NaHg2GaS4 (I-42m)

This crystal was modelled from AgHg2GaS4 (I-42m; itself a constructed crystal) by replacing Ag by Na.

How was it computed?
The geometry is from r2SCAN (our DFT code, 500 eV cutoff) under symmetry constraints. Values from the hybrid HSE06 (our DFT code) and PBEsol (our DFT code) follow a separate relaxation.

Computing times, on virtual CPUs of a shared AMD EPYC server
Method | k-points | One run
r2SCAN (our DFT code) | 6×6×6 | 80 s on 1 CPU
r2SCAN (VASP) | 6×6×6 | not given
PBEsol (our DFT code) | 6×6×6 | 34 s on 1 CPU
MS1 (VASP) | 6×6×6 | not given
r2SCAN+D3(BJ)+SOC (our DFT code) | 6×6×6 | 1.9 min on 8 CPUs
r2SCAN0+SOC (our DFT code) | 3×3×3 | 3.1 min on 6 CPUs
HSE06 (our DFT code) | 3×3×3 | 75 s on 1 CPU
One run is the wall time to compute the 8-atom cell from scratch, at fixed geometry with those k-points, plus any analysis of its bands, orbitals and charges, which differs between methods. Semilocal runs correct the energies, forces and stresses of r2SCAN0+SOC (our DFT code) and HSE06 (our DFT code) for a coarse k-mesh, and a single run's time leaves them out.

Spin-orbit coupling is left out of the properties listed below, though the crystal holds Hg. The formation energy's elemental references include the S8 molecule. The HSE06 k-mesh is coarse, which can put its gap about 0.1 eV off.

Where are the atoms?
The crystal is tetragonal (I-42m). Its primitive cell in JSON:
{"lattice_angstrom": [[-3.0584, 3.0584, 5.2342], [3.0584, -3.0584, 5.2342], [3.0584, 3.0584, -5.2342]], "species": ["S", "S", "S", "S", "Ga", "Na", "Hg", "Hg"], "fractional": [[0.1608, 0.6018, 0.0], [0.3982, 0.3982, 0.559], [0.6018, 0.1608, 0.0], [0.8392, 0.8392, 0.441], [0.5, 0.5, 0.0], [0.0, 0.0, 0.0], [0.25, 0.75, 0.5], [0.75, 0.25, 0.5]]}

What does the calculation predict?
Property | r2SCAN | HSE06 | PBEsol
Band gap (eV) | 1.13 | 1.73 | 0.75
Formation energy (eV/atom) | −0.683 | −0.663 | −0.578
Volume per atom (Å³) | 24.48 | 24.59 | 24.06
Bulk modulus (GPa) | n/a | n/a | 49

In r2SCAN the gap is direct; the valence edge is mainly S p; the conduction edge is mainly Hg s and S s. r2SCAN0 typically makes a semiconductor's gap 0.7 eV too wide. The hybrid r2SCAN0+SOC in our DFT code disagrees on the band gap, giving 2.64 eV. Local-orbital BLYP in the program SIESTA disagrees on the volume per atom, giving 27.10 Å³.

What is known of its stability?
At 0 K, r2SCAN finds no imaginary vibration at the zone centre.